Relaxed surfaces of Ti2InN (P63/mmc)

Miller indices refer to the conventional cell with roughly a = 3.0 Å, c = 13.8 Å. A slab's termination, or an adsorbate's site, needn't be the most stable one. Unless it was free, the lattice is the bulk crystal's, which may come from another functional.

A (10-10) slab (8 In, 8 N and 16 Ti atoms), relaxed in LDA:
32
Lattice="3.0264 0 0 0 13.7408 0 0 0 26.0575" pbc="T T F"
In 1.513 3.435 7.311
Ti 0 1.151 8.426
Ti 0 5.719 8.426
N 1.513 0.013 9.077
N 1.513 6.857 9.077
Ti 0 7.879 9.984
Ti 0 12.732 9.984
In 0 3.435 10.051
In 1.513 10.306 10.549
Ti 1.513 1.129 10.901
Ti 1.513 5.741 10.901
N 0 0.016 11.74
N 0 6.855 11.74
Ti 1.513 7.957 12.579
Ti 1.513 12.654 12.579
In 1.513 3.435 12.757
In 0 10.306 13.301
Ti 0 1.087 13.479
Ti 0 5.783 13.479
N 1.513 6.886 14.318
N 1.513 13.725 14.318
Ti 0 8 15.156
Ti 0 12.612 15.156
In 0 3.435 15.509
In 1.513 10.306 16.007
Ti 1.513 1.009 16.073
Ti 1.513 5.861 16.073
N 0 6.884 16.98
N 0 13.728 16.98
Ti 1.513 8.022 17.632
Ti 1.513 12.589 17.632
In 0 10.306 18.746

A (0001) slab (2 In, 2 N and 4 Ti atoms), relaxed in LDA with the first 3 atoms held:
8
Lattice="3.0264 0 0 -1.5132 2.621 0 0 0 26.0977" pbc="T T F"
In 1.513 0.874 11.877
Ti 0 1.747 14.22
N 0 0 15.313
Ti 1.513 0.874 7.372
N 0 0 8.44
Ti 0 1.747 9.523
Ti 1.513 0.874 16.414
In 0 1.747 18.79

A (10-11) slab (8 In, 8 N and 16 Ti atoms), relaxed in LDA with the first 13 atoms held:
32
Lattice="3.0264 0 0 1.5132 13.9885 0 0 0 25.8465" pbc="T T F"
N 3.026 5.767 10.987
In 1.513 2.229 11.202
Ti 1.513 13.752 11.621
Ti 1.513 6.676 12.05
N 3.026 12.515 12.275
Ti 3.026 4.366 12.499
Ti 1.513 11.279 12.928
In 3.026 8.814 13.347
N 1.513 5.275 13.562
In 3.026 1.737 13.776
Ti 3.026 13.261 14.196
Ti 3.026 6.185 14.625
N 1.513 12.024 14.849
Ti 3.026 5.306 7.647
In 3.026 2.575 8.412
N 1.513 6.324 8.406
Ti 1.513 0.22 9.209
Ti 3.026 7.133 9.502
N 1.513 12.971 9.644
Ti 1.513 4.812 9.922
Ti 3.026 11.815 10.367
In 1.513 9.351 10.587
Ti 1.513 3.9 15.116
Ti 3.026 10.777 15.482
In 1.513 8.309 15.935
N 3.026 4.764 16.182
In 1.513 1.216 16.481
Ti 1.513 12.702 16.756
Ti 1.513 5.734 17.061
N 3.026 11.535 17.483
Ti 1.513 10.292 17.914
In 3.026 7.806 18.591

A (20-21) slab (16 In, 16 N and 32 Ti atoms), relaxed in LDA with the first 28 atoms held:
64
Lattice="3.0264 0 0 1.5132 27.6063 0 0 0 26.8709" pbc="T T F"
Ti 1.513 19.016 11.264
In 1.513 2.839 11.476
N 3.026 13.181 11.585
In 1.513 23.523 11.694
Ti 1.513 7.346 11.906
Ti 3.026 0.424 12.123
N 3.026 20.02 12.237
Ti 1.513 12.011 12.351
Ti 3.026 5.089 12.568
In 1.513 16.518 12.781
N 3.026 26.86 12.889
In 3.026 9.595 12.998
Ti 1.513 21.025 13.21
Ti 3.026 14.102 13.428
N 1.513 6.093 13.542
Ti 1.513 25.69 13.655
Ti 3.026 18.767 13.873
In 3.026 2.59 14.085
N 1.513 12.932 14.194
In 3.026 23.274 14.303
Ti 3.026 7.097 14.515
Ti 1.513 0.175 14.732
N 1.513 19.772 14.846
Ti 3.026 11.762 14.96
Ti 1.513 4.84 15.177
In 3.026 16.269 15.39
N 1.513 26.611 15.499
In 1.513 9.347 15.607
In 1.513 17.051 7.479
Ti 3.026 5.564 7.666
N 1.513 6.653 8.325
Ti 3.026 14.631 8.381
In 3.027 2.909 8.68
Ti 3.026 19.257 8.823
N 1.513 13.435 8.927
Ti 3.026 7.56 9.342
N 1.513 20.335 9.587
Ti 1.513 0.629 9.69
Ti 3.026 12.336 9.745
Ti 1.513 5.285 9.969
In 1.513 9.887 10.193
In 3.026 16.783 10.158
N 1.513 27.036 10.239
Ti 3.026 21.239 10.616
Ti 1.513 14.371 10.849
N 3.026 6.331 10.952
Ti 3.026 25.959 11.072
Ti 3.026 20.79 15.797
Ti 1.513 13.816 16.02
N 3.026 5.804 16.171
Ti 3.026 25.426 16.241
Ti 1.513 18.559 16.464
In 1.513 2.317 16.826
N 3.026 12.729 16.859
In 1.513 23.017 16.924
Ti 1.513 6.856 16.956
Ti 1.513 27.459 17.335
Ti 1.513 11.522 17.398
N 3.026 19.47 17.484
Ti 1.513 20.545 18.25
N 3.026 26.364 18.164
In 3.026 9.083 18.284
Ti 1.513 25.166 18.709
In 3.026 22.743 19.603
